Relaxed structures: amorphous SiO2/HfO2 with an oxide layer of 75% Ta and 25% Te

Each slab has the added oxide between SiO2 below and HfO2 above. Learned potentials melted, quenched and relaxed it. DFT then relaxed only its middle, for up to 12 steps.

A slab (Hf24O115Si24Ta6Te2), relaxed in r2SCAN:
171
Lattice="10.5 0 0 0 10.5 0 0 0 30" pbc="T T F"
O 7.008 1.477 5.365
O 7.602 4.289 5.398
O 7.91 9.407 5.451
O 3.692 1.853 5.566
O 8.846 6.849 5.624
O 3.615 4.779 5.666
O 2.352 7.379 5.741
O 5.194 10.15 5.769
O 0.074 8.82 5.974
Si 6.789 10.482 6.01
Si 7.038 2.917 6.135
O 2.514 9.981 6.068
Si 9.007 8.393 6.177
Si 3.836 0.393 6.319
Si 3.943 3.288 6.32
Si 7.943 5.652 6.271
Si 2.973 6.073 6.489
Si 1.629 8.667 6.462
O 6.534 6.389 6.583
O 5.534 3.272 6.676
O 1.665 5.462 7.24
O 8.116 2.613 7.301
O 2.869 3.189 7.55
O 4.109 6.675 7.495
O 8.678 5.124 7.635
O 6.96 10.434 7.631
O 8.649 8.45 7.775
O 3.984 0.674 7.925
O 0.127 3.354 7.854
Si 5.672 6.67 7.914
Si 1.584 4.051 8.018
Si 9.042 3.619 8.149
O 1.655 8.47 8.088
O 6.181 8.06 8.61
Si 7.398 9.168 8.551
O 5.913 5.393 8.882
Si 3.671 0.417 9.496
O 8.155 3.679 9.536
O 1.816 4.384 9.586
Si 2.042 8.402 9.637
O 2.362 1.34 9.782
O 3.322 9.367 9.824
Si 6.941 4.74 9.976
O 7.886 9.707 9.983
O 2.392 6.898 10.084
O 4.85 0.77 10.564
Si 1.562 5.616 10.6
O 7.798 5.966 10.621
O 10.474 5.974 10.642
O 0.796 8.889 10.557
O 0.247 2.568 10.869
O 5.973 3.996 11.043
Si 1.64 1.8 11.14
O 8.426 1.478 11.37
Si 8.093 10.385 11.439
Si 9.138 5.661 11.482
Si 9.498 2.565 11.919
O 1.199 0.526 12.001
O 2.664 2.639 12.047
O 9.089 4.117 11.971
Si 0.526 9.574 11.991
Si 5.274 0.577 12.142
O 2.048 5.196 12.066
O 9.389 9.668 12.172
O 6.679 10.238 12.221
Si 5.693 3.654 12.609
O 5.57 2.044 12.781
Si 2.658 3.987 12.947
O 9.009 6.499 12.858
O 4.105 10.284 12.983
O 4.265 4.287 13.168
O 3.656 7.454 13.212
O 1.325 8.908 13.239
O 9.894 2.194 13.45
O 6.891 4.331 13.459
O 6.385 6.983 13.761
Ta 3.081 9.111 14.132
O 1.719 3.827 14.249
Ta 7.922 5.805 14.299
Te 4.741 6.709 14.591
Hf 10.483 3.169 15.025
O 9.266 4.738 15.103
Te 9.446 8.936 15.182
O 4.616 8.478 15.299
O 8.045 10.255 15.391
O 8.474 7.371 15.463
O 2.094 7.776 15.546
O 2.787 10.42 15.535
O 6.747 5.258 15.871
O 0.788 1.822 16.222
O 8.544 2.498 16.367
O 10.11 9.232 16.861
Ta 7.584 0.741 16.96
Ta 2.271 1.017 16.986
O 6.215 2.118 17.002
Ta 7.252 3.886 16.983
O 3.342 2.474 17.197
O 0.873 5.576 17.245
O 3.76 5.894 17.152
Ta 2.215 6.904 17.151
O 6.27 10.116 17.631
O 5.718 4.193 18.133
O 8.366 4.713 18.251
O 1.28 0.282 18.464
O 8.703 0.418 18.487
O 3.822 0.45 18.598
O 0.998 7.721 18.592
O 3.439 7.864 18.602
Hf 4.679 2.495 18.825
O 6.004 7.451 18.809
Hf 10.221 5.95 18.912
O 8.944 7.634 18.917
Hf 4.814 5.792 19.047
Hf 5.041 9.234 18.99
Hf 10.249 9.371 19
O 3.411 4.09 19.325
O 10.353 4.06 19.601
O 6.709 2.298 19.684
Hf 2.474 0.535 20.319
Hf 8.167 3.992 20.265
O 6.572 5.503 20.262
Hf 7.49 7.387 20.279
O 6.542 9.448 20.325
Hf 7.763 0.641 20.38
O 1.217 5.999 20.377
Hf 2.361 7.689 20.377
Hf 1.746 3.963 20.466
O 1.213 9.363 20.536
O 1.333 2.088 20.596
O 4.041 1.981 20.702
O 9.122 9.545 20.717
O 8.993 5.881 20.777
O 3.891 6.223 20.766
O 3.841 9.315 20.754
O 8.963 2.235 20.87
O 2.664 0.591 22.427
O 7.914 0.574 22.426
O 2.665 4.085 22.42
O 7.914 4.075 22.421
O 2.664 7.593 22.423
O 7.914 7.578 22.424
O 5.194 0.582 22.619
O 10.443 0.584 22.622
O 5.193 4.082 22.616
O 10.443 4.082 22.622
O 5.193 7.585 22.618
O 10.441 7.587 22.623
Hf 4.078 2.333 22.905
Hf 9.329 2.332 22.907
Hf 4.081 5.834 22.901
Hf 9.331 5.831 22.907
Hf 4.077 9.334 22.909
Hf 9.327 9.334 22.91
Hf 1.414 0.587 24.013
Hf 6.663 0.577 24.01
Hf 1.419 4.085 24.008
Hf 6.666 4.077 24.006
Hf 1.416 7.588 24.01
Hf 6.664 7.578 24.009
O 0.268 2.337 24.438
O 2.712 2.34 24.382
O 5.517 2.33 24.433
O 7.958 2.326 24.379
O 0.274 5.836 24.433
O 2.715 5.837 24.374
O 5.521 5.831 24.43
O 7.963 5.822 24.379
O 0.267 9.339 24.439
O 2.709 9.338 24.384
O 5.516 9.33 24.437
O 7.958 9.323 24.384

A slab (Hf24O115Si24Ta6Te2), relaxed in r2SCAN:
171
Lattice="10.5 0 0 0 10.5 0 0 0 30" pbc="T T F"
O 0.666 5.363 5.224
O 9.705 2.914 5.306
O 2.442 7.147 5.593
O 10.183 0.298 5.732
O 4.953 0.424 5.664
O 7.594 1.298 5.744
O 0.193 8.203 5.83
O 2.316 9.972 5.83
Si 10.303 4.247 6.039
Si 0.956 6.766 6.047
Si 9.18 1.547 6.082
O 4.221 5.457 6.072
O 5.508 2.968 6.199
Si 6.073 1.426 6.346
O 6.653 5.391 6.337
O 4.506 8.368 6.292
Si 0.749 9.684 6.296
Si 3.874 9.891 6.367
O 9.153 5.271 6.498
Si 3.725 6.947 6.529
Si 5.353 4.503 6.716
Si 7.882 5.614 7.342
O 0.578 3.699 7.36
O 0.909 6.389 7.646
O 9.308 1.839 7.681
O 6.154 0.969 7.912
O 0.769 9.697 7.929
O 3.804 10.355 7.931
O 7.91 7.113 7.993
O 3.369 6.848 8.126
O 5.13 4.514 8.337
Si 10.492 2.656 8.456
O 7.689 4.542 8.564
O 1.204 1.643 8.834
Si 2.011 6.292 8.832
Si 4.909 0.551 8.881
O 2.188 4.602 9.022
Si 0.935 0.09 9.26
Si 6.323 4.75 9.429
O 4.3 1.951 9.499
Si 7.777 7.235 9.624
O 9.845 3.382 9.733
O 6.496 6.263 10.021
O 10.072 0.166 10.152
O 2.058 9.913 10.226
O 5.249 10.156 10.159
O 9.174 6.673 10.289
O 7.56 8.691 10.299
O 2.032 6.376 10.496
O 6.077 3.687 10.603
Si 2.22 4.664 10.636
Si 4.725 2.802 10.816
O 3.556 3.894 11.214
Si 9.964 3.562 11.336
O 1.018 4.047 11.539
Si 5.093 0.038 11.736
Si 9.955 0.537 11.738
O 5.166 1.672 11.918
O 8.962 4.711 11.942
Si 9.161 6.35 11.895
Si 7.655 8.935 11.937
Si 2.124 9.824 11.864
O 9.616 2.112 11.985
O 8.825 10.016 12.29
O 3.632 10.173 12.31
O 0.936 0.313 12.39
O 6.251 9.63 12.427
O 8.022 7.404 12.467
O 1.842 8.375 12.478
O 0.008 6.587 12.721
Si 0.94 7.604 13.571
O 1.956 6.719 14.505
O 0.075 8.582 14.467
Te 3.671 5.923 14.62
O 4.779 7.384 14.757
O 7.536 8.854 14.765
O 9.414 3.106 14.933
O 9.793 0.412 15.631
Te 7.993 4.178 15.568
Ta 9.118 9.028 15.69
Hf 5.781 8.838 15.904
O 1.887 1.319 15.998
Ta 0.087 2.062 16.137
O 9.057 7.163 16.208
O 6.629 0.153 16.275
O 6.903 2.851 16.265
O 1.053 3.925 16.345
O 4.098 9.801 16.308
O 3.494 5.431 16.391
O 8.633 4.777 17.206
Ta 2.912 0.41 17.32
O 6.194 7.752 17.491
O 1.63 9.532 17.451
Ta 6.38 1.392 17.611
O 4.596 1.593 17.596
Ta 1.839 5.101 17.564
O 8.64 9.216 17.565
O 9.683 2.24 17.691
O 1.333 6.833 17.671
Hf 8.244 7.032 18.03
O 2.235 1.926 18.522
O 0.488 4.431 18.93
O 6.657 0.029 18.99
O 7.245 2.612 18.987
O 2.992 4.594 19.077
Hf 1.608 8.434 19.078
Hf 9.017 3.654 19.156
O 9.888 7.633 19.198
O 3.498 9.946 19.205
O 7.907 5.453 19.336
O 3.448 7.403 19.29
O 0.066 10.124 19.509
Hf 5.275 8.322 19.6
Hf 8.495 9.678 19.593
O 7.326 8.006 19.773
Ta 1.669 3.037 19.921
O 10.394 2.438 20.245
Hf 3.299 5.838 20.721
O 5.275 6.512 20.672
O 1.539 6.759 20.73
O 8.497 0.817 20.907
O 5.032 1.432 20.851
Hf 6.861 2.108 20.988
Hf 3.594 0.179 21.108
O 1.982 1.484 21.114
Hf 0.129 0.542 21.231
O 8.287 3.673 21.151
Hf 7.018 5.495 21.153
Hf 10.121 7.172 21.166
O 5.685 3.953 21.447
O 2.16 4.158 21.42
O 5.053 9.197 21.362
O 1.746 9.43 21.42
O 9.236 8.998 21.475
O 8.806 6.033 21.843
O 0.087 2.388 23.103
O 3.59 2.385 23.098
O 7.088 2.389 23.098
O 0.096 7.638 23.085
O 3.59 7.636 23.096
O 7.089 7.639 23.089
O 0.095 4.913 23.287
O 3.593 4.913 23.288
O 7.093 4.916 23.286
O 0.093 10.168 23.282
O 3.594 10.164 23.295
O 7.091 10.166 23.289
Hf 1.843 3.797 23.582
Hf 5.343 3.799 23.577
Hf 8.841 3.801 23.583
Hf 1.842 9.05 23.574
Hf 5.343 9.051 23.579
Hf 8.842 9.053 23.568
Hf 0.092 1.133 24.683
Hf 3.593 1.136 24.684
Hf 7.093 1.137 24.682
Hf 0.095 6.39 24.671
Hf 3.594 6.384 24.679
Hf 7.094 6.389 24.674
O 1.837 7.682 25.049
O 8.844 7.684 25.039
O 1.842 2.429 25.058
O 5.34 2.43 25.053
O 8.836 2.433 25.06
O 1.845 5.239 25.104
O 5.344 5.237 25.102
O 8.844 5.244 25.101
O 5.346 7.679 25.051
O 1.839 10.487 25.102
O 5.345 10.488 25.11
O 8.845 10.489 25.099

A slab (Hf24O115Si24Ta6Te2), relaxed in r2SCAN:
171
Lattice="10.5 0 0 0 10.5 0 0 0 30" pbc="T T F"
O 9.567 7.525 5.201
O 6.724 8.22 5.179
O 1.742 6.793 5.657
O 4.538 7.1 5.7
Si 8.147 7.855 5.969
Si 5.357 8.448 6.118
Si 0.199 6.823 6.179
O 7.968 3.675 6.349
O 10.166 5.298 6.429
Si 3.17 6.574 6.429
O 4.016 9.436 6.46
O 6.979 1.038 6.642
O 5.403 3.307 6.629
O 3.407 5.007 6.68
O 7.877 6.436 6.813
O 8.493 9.266 6.751
Si 6.842 2.643 6.977
Si 8.683 5.002 7.035
O 6.141 8.973 7.475
Si 7.304 10.127 7.462
Si 4.506 4.257 7.596
O 0.11 7.643 7.581
O 3.148 7.397 7.833
Si 3.329 9.028 7.908
O 1.824 9.548 8.158
O 5.345 5.358 8.509
O 6.963 2.756 8.587
O 3.683 3.305 8.607
O 8.854 4.557 8.608
Si 0.592 8.653 8.745
O 7.638 0.006 8.989
O 9.391 1.949 9.235
O 4.172 9.455 9.224
O 10.077 9.801 9.228
Si 8.417 3.222 9.369
Si 9.011 0.415 9.746
O 1.361 4.003 9.905
Si 2.948 3.545 10.012
O 0.793 7.682 10.048
Si 5.014 5.709 10.096
O 4.216 7.093 10.294
Si 4.719 8.614 10.49
O 6.346 8.515 10.613
O 3.975 4.615 10.718
O 2.904 2.157 10.826
O 9.034 3.686 10.844
O 6.481 5.899 10.799
O 8.801 7.319 10.851
Si 0.157 3.963 11.044
Si 10.362 7.079 11.242
O 8.712 0.518 11.339
Si 7.224 7.298 11.267
O 0.173 5.508 11.581
O 4.008 9.22 11.789
O 0.705 2.824 12.107
Si 2.147 1.996 12.253
O 2.105 0.408 12.587
O 0.348 7.797 12.64
Si 8.225 0.786 12.893
O 7.183 7.463 12.865
Si 3.305 9.914 13.061
O 7.432 2.212 13.152
O 3.043 2.683 13.348
O 7.055 10.22 13.275
O 4.466 6.587 13.45
Te 1.821 7.051 13.678
O 9.543 0.52 13.816
O 4.481 0.175 13.867
O 2.606 8.741 13.983
O 6.951 5.131 14.153
Ta 6.011 6.828 14.225
Si 5.956 10.326 14.475
Ta 6.9 3.324 14.69
O 4.978 3.56 14.664
Si 3.373 3.28 14.822
Te 0.137 3.999 14.844
O 0.65 2.22 14.957
O 8.782 3.387 15.005
O 2.259 4.473 14.984
O 5.86 8.761 15.04
Si 10.33 0.795 15.237
O 0.843 6.967 15.255
O 6.492 0.978 15.539
O 1.088 10.465 15.783
O 3.228 2.255 16.041
O 5.623 6.506 16.178
O 9.191 0.872 16.369
O 4.031 10.076 16.61
O 6.821 3.797 16.683
O 0.029 4.367 16.696
O 8.407 6.338 16.747
Hf 10.401 6.544 17.012
Hf 2.495 0.79 17.054
Hf 5.048 8.537 17.103
Hf 7.544 0.783 17.377
Ta 6.821 5.579 17.404
O 6.897 9.406 17.539
O 10.295 8.4 17.56
O 3.283 7.878 17.882
O 1.109 2.028 18.127
O 6.12 7.009 18.6
O 6.08 1.665 18.673
O 8.552 2.35 18.726
Hf 0.057 3.545 18.737
O 0.626 5.713 18.664
O 5.613 4.585 18.89
O 8.249 4.842 18.921
O 1.539 9.963 18.86
O 3.439 0.988 18.955
O 8.705 10.24 19.037
O 5.014 9.284 19.222
Ta 10.422 9.033 19.336
Ta 6.951 3.255 19.435
Ta 3.053 8.773 19.528
Hf 7.093 8.712 19.571
O 8.964 7.685 19.723
O 1.789 3.781 19.793
O 1.236 7.824 20.118
Hf 2.073 1.819 20.247
O 3.558 7.151 20.412
Hf 4.999 0.796 20.459
O 10.415 2.195 20.501
Hf 1.792 5.729 20.528
Hf 5.21 5.944 20.552
Hf 8.827 1.04 20.674
Hf 8.544 5.983 20.669
O 7.021 2.156 20.952
O 6.928 4.666 21.044
O 10.343 5.068 21.048
O 6.818 7.228 20.966
O 10.209 9.997 21.049
O 6.899 10.099 20.992
O 3.783 2.195 21.087
O 3.572 4.866 21.115
O 3.452 9.955 21.069
O 1.688 0.712 22.721
O 5.199 0.713 22.718
O 8.693 0.719 22.718
O 1.696 5.961 22.713
O 5.191 5.964 22.716
O 8.692 5.967 22.713
O 1.694 3.432 22.909
O 5.192 3.434 22.906
O 8.693 3.439 22.913
O 1.691 8.684 22.91
O 5.192 8.686 22.915
O 8.691 8.689 22.909
Hf 3.443 4.55 23.196
Hf 6.942 4.553 23.196
Hf 10.444 4.551 23.196
Hf 3.442 9.798 23.201
Hf 6.942 9.805 23.203
Hf 10.441 9.804 23.202
Hf 1.692 1.965 24.304
Hf 5.193 1.967 24.3
Hf 8.692 1.966 24.305
Hf 1.691 7.212 24.299
Hf 5.191 7.213 24.302
Hf 8.691 7.217 24.298
O 3.444 0.67 24.671
O 6.946 0.672 24.678
O 10.44 0.671 24.679
O 3.443 3.112 24.726
O 6.94 3.115 24.725
O 10.443 3.114 24.727
O 3.442 5.918 24.671
O 6.941 5.921 24.67
O 10.444 5.92 24.667
O 3.439 8.36 24.729
O 6.942 8.362 24.728
O 10.44 8.361 24.726

A slab (Hf24O115Si24Ta6Te2), relaxed in r2SCAN:
171
Lattice="10.5 0 0 0 10.5 0 0 0 30" pbc="T T F"
O 8.241 4.316 5.257
O 5.349 4.508 5.389
O 0.232 5.026 5.376
O 10.277 2.437 5.778
O 2.716 5.594 5.79
O 0.695 7.567 5.846
Si 9.689 3.949 5.962
O 0.072 10.287 6.024
Si 6.854 4.629 6.071
O 8.18 1.117 6.218
Si 1.188 6.043 6.193
O 2.595 9.152 6.205
Si 3.985 4.705 6.315
O 5.634 1.477 6.438
Si 0.996 9.025 6.513
Si 9.772 1.103 6.576
O 3.477 3.138 6.553
O 6.851 6.189 6.581
O 5.046 8.304 7.018
Si 7.044 1.832 7.133
O 6.988 3.467 7.223
Si 4.295 1.884 7.25
Si 3.743 9.258 7.354
Si 5.669 6.847 7.52
O 3.729 0.395 7.568
O 9.613 4.097 7.589
O 4.532 5.652 7.565
O 0.929 5.877 7.804
O 0.747 9.041 8.123
O 9.845 1.242 8.228
O 7.288 1.22 8.629
O 4.702 2.615 8.635
Si 10.188 5.199 8.628
O 3.22 8.6 8.747
O 8.331 9.106 8.693
O 8.946 6.193 8.912
O 6.398 7.083 8.945
Si 8.633 0.271 8.979
Si 7.968 7.523 9.267
Si 1.705 8.762 9.416
O 0.081 4.43 9.966
Si 5.079 3.07 10.145
O 1.403 7.422 10.253
O 9.176 0.309 10.497
O 4.96 4.699 10.453
O 1.257 9.934 10.474
O 6.515 2.582 10.769
O 7.992 7.65 10.863
O 3.75 2.787 11.111
O 2.45 5.33 11.258
Si 10.435 10.252 11.378
Si 3.72 4.401 11.513
O 8.402 4.356 11.525
Si 10.013 4.569 11.478
Si 1.513 6.589 11.636
Si 7.462 3.103 12.009
O 0.029 6.021 11.987
O 9.854 8.944 12.167
Si 8.364 8.278 12.278
O 0.231 3.435 12.365
O 0.334 0.821 12.516
O 8.518 2.045 12.679
O 7.217 9.346 12.741
O 2.123 7.478 12.861
Si 10.097 2.142 13.099
O 4.039 4.556 13.075
O 6.463 3.47 13.194
O 8.351 7.129 13.419
Si 5.158 3.876 14.024
Si 6.599 9.405 14.242
O 5.602 8.107 14.52
O 5.902 0.275 14.646
O 10.396 2.303 14.68
Te 1.838 7.936 14.729
O 4.533 2.608 14.782
O 0.319 6.764 14.831
O 3.359 9.887 14.768
O 5.672 5.131 14.917
Ta 8.913 6.776 15.191
O 8.627 5.086 15.336
O 3.153 6.601 15.281
O 7.895 9.184 15.253
Ta 4.158 0.818 15.495
Ta 5.376 6.744 15.816
O 2.507 1.502 16.253
Hf 0.957 2.618 16.338
O 1.853 4.4 16.451
O 7.117 7.144 16.46
O 9.46 7.905 16.885
Te 8.461 2.187 16.957
O 10.054 1.107 17.088
O 1.651 7.536 17.147
O 9.818 3.695 17.226
O 4.449 4.959 17.152
Ta 2.711 5.853 17.19
Ta 7.883 9.059 17.217
O 7.599 0.425 17.274
O 4.841 0.536 17.288
O 4.463 7.541 17.278
Hf 0.18 7.658 18.543
O 6.588 8.812 18.575
O 1.12 5.668 18.662
O 1.051 9.601 18.835
O 8.672 2.338 18.914
O 0.872 2.435 18.922
O 6.039 2.549 18.868
O 9.05 9.371 18.873
O 3.588 2.465 18.964
O 6.141 5.97 19.037
Ta 4.781 0.929 19.125
O 3.515 6.029 19.095
O 9.134 6.05 19.084
Hf 10.141 4.241 19.198
Hf 4.948 4.296 19.185
O 3.964 9.559 19.24
Hf 10.297 0.644 19.276
Hf 4.934 7.676 19.302
O 6.338 0.552 20.305
O 1.142 7.672 20.417
Hf 7.381 2.446 20.507
Hf 2.233 2.492 20.507
Hf 7.607 6.017 20.475
Hf 7.65 9.306 20.492
Hf 2.329 9.453 20.468
Hf 2.171 5.934 20.586
O 6.375 4.196 20.719
O 1.159 0.701 20.779
O 1.057 4.216 20.757
O 6.343 7.756 20.816
O 8.899 0.661 20.885
O 3.674 0.843 20.903
O 8.868 4.097 20.854
O 3.648 4.216 20.891
O 3.607 7.687 20.974
O 8.851 7.737 21.009
O 2.49 2.459 22.606
O 7.739 2.452 22.607
O 2.488 5.954 22.606
O 7.738 5.956 22.606
O 2.487 9.452 22.605
O 7.738 9.455 22.607
O 5.017 2.454 22.804
O 10.269 2.453 22.802
O 10.267 5.949 22.803
O 5.017 5.955 22.801
O 5.018 9.455 22.803
O 10.265 9.452 22.803
Hf 3.906 0.703 23.087
Hf 9.154 0.704 23.089
Hf 3.903 4.205 23.089
Hf 9.154 4.201 23.09
Hf 3.903 7.705 23.088
Hf 9.153 7.701 23.088
Hf 1.241 2.453 24.192
Hf 6.491 2.453 24.193
Hf 1.241 5.951 24.193
Hf 6.489 5.954 24.192
Hf 1.24 9.451 24.19
Hf 6.492 9.454 24.194
O 0.096 0.703 24.616
O 2.538 0.705 24.558
O 5.346 0.703 24.618
O 7.788 0.707 24.564
O 0.094 4.202 24.619
O 2.537 4.207 24.565
O 5.344 4.205 24.616
O 7.785 4.204 24.561
O 0.097 7.702 24.613
O 2.538 7.703 24.563
O 5.346 7.706 24.615
O 7.789 7.704 24.565

A slab (Hf24O115Si24Ta6Te2), relaxed in r2SCAN:
171
Lattice="10.5 0 0 0 10.5 0 0 0 30" pbc="T T F"
O 6.974 1.133 5.247
O 4.211 0.313 5.427
O 9.504 0.503 5.437
O 8.792 3.213 5.436
O 1.548 0.157 5.471
Si 8.408 1.641 5.835
O 10.424 8.464 5.965
Si 5.689 0.572 6.097
Si 2.854 0.858 6.143
O 9.564 5.928 6.085
Si 0.152 10.073 6.13
O 3.076 2.492 6.218
Si 8.686 4.574 6.382
O 7.142 5.053 6.363
O 6.045 9.573 6.592
Si 9.586 7.378 6.862
O 4.683 4.481 6.98
O 8.088 7.968 6.961
O 5.433 1.809 7.134
Si 4.251 2.934 7.28
Si 5.97 5.375 7.427
O 8.391 1.663 7.47
O 5.741 6.997 7.506
Si 6.633 8.383 7.504
O 2.651 0.529 7.753
O 0.504 2.255 7.808
O 0.215 10.229 7.766
O 9.149 4.119 7.876
Si 9.465 2.589 8.272
Si 1.196 0.878 8.387
O 10.138 7.206 8.395
O 3.826 2.789 8.819
O 6.43 4.784 8.863
O 6.766 9.087 8.947
O 9.463 2.36 9.885
Si 10.357 7.005 9.931
O 1.11 0.873 10.005
O 1.11 6.02 10.216
O 6.484 2.61 10.426
Si 3.629 3.162 10.377
Si 6.229 4.203 10.353
O 8.982 6.319 10.398
Si 6.482 9.125 10.541
O 2.063 3.552 10.605
O 4.647 4.4 10.753
O 10.473 8.366 10.794
O 6.206 0.152 10.9
Si 10.32 1.387 10.893
O 9.333 0.165 11.242
O 4.131 1.857 11.227
Si 1.192 4.759 11.239
O 5.283 8.224 11.159
O 7.817 8.592 11.262
Si 5.742 1.567 11.44
O 7.3 4.796 11.408
Si 8.78 5.346 11.641
Si 9.282 9.123 11.617
O 10.141 4.431 11.664
O 0.253 1.94 12.343
O 2.065 5.234 12.511
O 3.053 7.79 12.478
Si 4.583 8.406 12.636
O 6.121 1.825 12.989
O 8.82 6.167 13.078
O 4.55 9.941 13.078
O 9.47 8.804 13.197
Si 2.277 6.648 13.28
O 3.032 2.625 13.719
O 0.814 7.114 13.736
Te 2.963 0.724 13.756
O 5.278 7.488 13.806
Si 9.741 7.359 13.865
O 7.064 4.082 13.969
O 8.524 1.885 14.11
Si 6.993 2.487 14.186
Ta 10.4 2.069 14.273
O 0.649 3.718 14.465
O 3.144 6.075 14.531
O 1.089 0.689 14.661
Ta 2.592 4.111 15.095
Hf 7.749 5.55 15.105
O 9.135 7.09 15.308
O 3.872 0.682 15.442
O 4.372 3.972 15.636
Ta 4.567 7.221 15.632
O 6.525 2.097 15.703
O 3.046 8.481 15.749
O 6.173 6.114 16.162
O 2.4 2.601 16.319
O 8.58 4.358 16.28
O 5.41 8.748 16.39
O 10.088 2.009 16.484
O 1.81 5.08 16.536
Hf 4.605 2.329 16.83
O 8.374 9.054 16.992
Ta 3.601 9.751 17.07
O 3.896 6.346 17.227
Hf 7.982 2.755 17.293
O 1.985 0.194 17.475
O 5.164 0.422 17.595
Ta 1.105 1.913 17.631
Te 10.007 8.281 17.579
O 6.078 3.585 17.814
Hf 6.697 9.505 17.904
O 7.924 0.862 18.207
Hf 5.553 5.569 18.247
Ta 2.208 5.409 18.4
O 3.547 2.37 18.543
O 1.128 3.66 18.502
O 6.383 7.519 18.517
O 1.423 7.105 18.55
O 3.776 8.788 18.638
O 9.313 6.93 18.685
O 8.59 3.369 19.002
O 0.14 1.488 19.24
O 10.195 9.315 19.215
O 3.863 5.03 19.27
Hf 8.974 0.418 19.814
O 7.425 9.491 19.827
O 6.638 5.484 20.006
O 1.19 5.269 20.227
Hf 0.265 7.029 20.375
Hf 7.187 7.497 20.398
O 3.785 0.283 20.492
Hf 3.787 2.218 20.495
Hf 0.143 3.463 20.484
Hf 7.497 3.799 20.706
Hf 3.679 8.87 20.698
O 5.683 2.646 21.038
O 9.194 4.785 21.02
O 8.927 2.05 21.131
O 1.912 2.574 21.133
O 5.362 7.832 21.131
O 1.975 7.884 21.097
O 9.016 7.578 21.203
O 7.259 3.748 22.816
O 0.256 3.75 22.817
O 3.748 3.751 22.814
O 0.255 8.999 22.809
O 3.752 8.998 22.808
O 7.26 8.998 22.81
O 0.253 1.222 23.011
O 3.75 1.222 23.008
O 7.256 1.221 23.006
O 0.251 6.47 23.009
O 3.754 6.47 23.009
O 7.252 6.469 23.005
Hf 2.002 2.337 23.3
Hf 5.503 2.335 23.293
Hf 9.005 2.339 23.298
Hf 2.002 7.584 23.291
Hf 5.504 7.585 23.293
Hf 9.003 7.587 23.291
Hf 0.252 5 24.402
Hf 3.751 4.999 24.4
Hf 7.253 5.001 24.399
Hf 0.252 10.247 24.396
Hf 3.752 10.246 24.395
Hf 7.255 10.25 24.395
O 2.002 0.892 24.826
O 5.503 0.894 24.818
O 9.002 0.896 24.825
O 2.005 3.703 24.776
O 5.5 3.704 24.764
O 9.008 3.704 24.775
O 2.001 6.146 24.823
O 5.504 6.147 24.826
O 8.999 6.148 24.823
O 2.005 8.95 24.765
O 5.504 8.953 24.764
O 9.006 8.953 24.767
